Computed properties of Cu2ZnCl4 (P-42m)

Cu2ZnCl4 was modelled from Cu2ZnBr4 (P-42m; itself a constructed crystal) by replacing Br by Cl.

Structure relaxed by HSE06 in our DFT code. Relaxed separately: r2SCAN (our DFT code), the machine-learned potential PET-OMat-S and revTPSS (VASP).

Computing times, on virtual CPUs of a shared AMD EPYC server
Method | k-points | One run
HSE06 (our DFT code) | 5×5×5 | 93 s on 2 CPUs
r2SCAN (our DFT code) | 5×5×5 | 46 s on 1 CPU
revTPSS (VASP) | 5×5×5 | not given
OFR2 (VASP) | 5×5×5 | not given
DD-RSH-CAM (our DFT code) | 3×3×3 | 71 s on 1 CPU
PET-OMat-S | n/a | under 1 s on 1 CPU
One run is the wall time to compute the 7-atom cell from scratch, at fixed geometry with those k-points, plus any analysis of its bands, orbitals and charges, which differs between methods. One run of DD-RSH-CAM (our DFT code) leaves out the run for its permittivity.

The crystal is tetragonal (P-42m). Its primitive cell in extended XYZ format, in Å:
7
Lattice="5.4802 0 0 0 5.4802 0 0 0 5.296" pbc="T T T"
Cu 0 2.74 0
Cu 2.74 0 0
Zn 2.74 2.74 2.648
Cl 4.076 1.404 1.344
Cl 1.404 1.404 3.952
Cl 1.404 4.076 1.344
Cl 4.076 4.076 3.952

Zn has 4 Cl at 2.30 Å; Cu has 4 Cl at 2.36 Å.

At 0 K, HSE06 finds no imaginary vibration at the zone centre.

Band gap (eV): HSE06 gives 3.09, r2SCAN gives 1.70, revTPSS gives 1.38
Formation energy (eV/atom): HSE06 gives −0.937, r2SCAN gives −0.910, PET-OMat-S gives −0.872, revTPSS gives −0.603
Volume per atom (Å³): HSE06 gives 22.72, r2SCAN gives 21.46, PET-OMat-S gives 22.32, revTPSS gives 21.47
Bulk modulus (GPa): PET-OMat-S gives 27
Harmonic-mean electron mass (m_e): r2SCAN gives 0.356, revTPSS gives 0.344
Harmonic-mean hole mass (m_e): r2SCAN gives 2.04, revTPSS gives 1.92
Shear modulus (GPa): PET-OMat-S gives 11
Debye temperature from elasticity (K): PET-OMat-S gives 211

In HSE06 the gap is direct. The tight-binding model GFN1-xTB disagrees on the harmonic-mean electron mass, giving 0.625 m_e. The hybrid DD-RSH-CAM in our DFT code disagrees on the band gap, giving 5.37 eV.